Relaxed surfaces of La2SiP (Cmcm)

Miller indices refer to the conventional cell with roughly a = 4.4 Å, b = 23.9 Å, c = 4.1 Å. A slab's termination, or an adsorbate's site, needn't be the most stable one. Unless it was free, the lattice is the bulk crystal's, which may come from another functional.

A (010) slab (4 La, 2 P and 2 Si atoms), relaxed in r2SCAN with the first 4 atoms held:
8
Lattice="4.1034 0 0 0 4.421 0 0 0 24.8127" pbc="T T F"
La 1.026 0 6.658
Si 3.078 2.21 7.471
Si 1.026 2.21 8.957
La 3.078 0 9.838
P 3.078 0 12.773
La 1.026 2.21 12.837
La 3.078 0 15.73
P 1.026 2.21 15.752

A (010) slab with O added as an adsorbate (8 La, 1 O, 4 P and 4 Si atoms), relaxed in r2SCAN with the first 8 atoms held:
17
Lattice="4.1034 4.421 0 -4.1034 4.421 0 0 0 24.8127" pbc="T T F"
P 1.026 2.21 6.61
La -1.026 4.421 6.626
La 3.078 4.421 6.626
P 1.026 6.631 6.61
La 1.026 2.21 9.526
La 1.026 6.631 9.526
P -1.026 4.421 9.572
P 3.078 4.421 9.572
La -1.026 4.421 12.517
La 3.078 4.42 12.512
Si 1.025 2.21 13.364
Si 1.026 6.631 13.364
Si -1.027 2.265 14.77
Si -1.027 6.578 14.77
La -3.351 4.423 16.005
La 1.295 4.422 16.004
O 3.076 4.423 17.213

A (010) slab with O added as an adsorbate (8 La, 1 O, 4 P and 4 Si atoms), relaxed in r2SCAN with the first 8 atoms held:
17
Lattice="4.1034 4.421 0 -4.1034 4.421 0 0 0 24.8127" pbc="T T F"
P 1.026 2.21 6.61
La -1.026 4.421 6.626
La 3.078 4.421 6.626
P 1.026 6.631 6.61
La 1.026 2.21 9.526
La 1.026 6.631 9.526
P -1.026 4.421 9.572
P 3.078 4.421 9.572
La -1.005 4.341 12.501
La 3.099 4.501 12.501
Si 1.108 2.21 13.202
Si 0.981 6.631 13.196
Si -0.935 6.631 14.652
Si -1.04 2.21 15.218
La 1.049 4.303 15.692
La -3.054 4.539 15.692
O 0.332 2.21 16.403

A (010) slab (8 La, 4 P and 4 Si atoms), relaxed in r2SCAN with the first 8 atoms held:
16
Lattice="4.1034 4.421 0 -4.1034 4.421 0 0 0 24.8127" pbc="T T F"
P 1.026 2.21 6.61
La -1.026 4.421 6.626
La 3.078 4.421 6.626
P 1.026 6.631 6.61
La 1.026 2.21 9.526
La 1.026 6.631 9.526
P -1.026 4.421 9.572
P 3.078 4.421 9.572
La -1.028 4.422 12.495
La 3.075 4.423 12.495
Si 1.026 2.211 13.372
Si 1.025 6.632 13.372
Si -1.022 2.212 14.858
Si -1.022 6.631 14.858
La -3.069 4.421 15.666
La 1.031 4.421 15.665

A (010) slab with S added as an adsorbate (8 La, 4 P, 1 S and 4 Si atoms), relaxed in r2SCAN with the first 8 atoms held:
17
Lattice="4.1034 4.421 0 -4.1034 4.421 0 0 0 24.8127" pbc="T T F"
P 1.026 2.21 6.61
La -1.026 4.421 6.626
La 3.078 4.421 6.626
P 1.026 6.631 6.61
La 1.026 2.21 9.526
La 1.026 6.631 9.526
P -1.026 4.421 9.572
P 3.078 4.421 9.572
La -1.025 4.429 12.507
La 3.078 4.413 12.507
Si 1.084 2.21 13.415
Si 0.97 6.631 13.416
Si -1.025 2.21 14.548
Si -1.025 6.631 14.924
La -3.076 4.421 15.758
La 1.028 4.421 15.758
S -1.022 2.21 16.798

A (010) slab with S added as an adsorbate (8 La, 4 P, 1 S and 4 Si atoms), relaxed in r2SCAN with the first 8 atoms held:
17
Lattice="4.1034 4.421 0 -4.1034 4.421 0 0 0 24.8127" pbc="T T F"
P 1.026 2.21 6.61
La -1.026 4.421 6.626
La 3.078 4.421 6.626
P 1.026 6.631 6.61
La 1.026 2.21 9.526
La 1.026 6.631 9.526
P -1.026 4.421 9.572
P 3.078 4.421 9.572
La -1.026 4.422 12.527
La 3.081 4.422 12.512
Si 1.025 2.21 13.377
Si 1.025 6.63 13.378
Si -1.029 2.222 14.787
Si -1.03 6.615 14.788
La -3.228 4.414 15.969
La 1.162 4.416 15.968
S 3.068 4.416 17.838
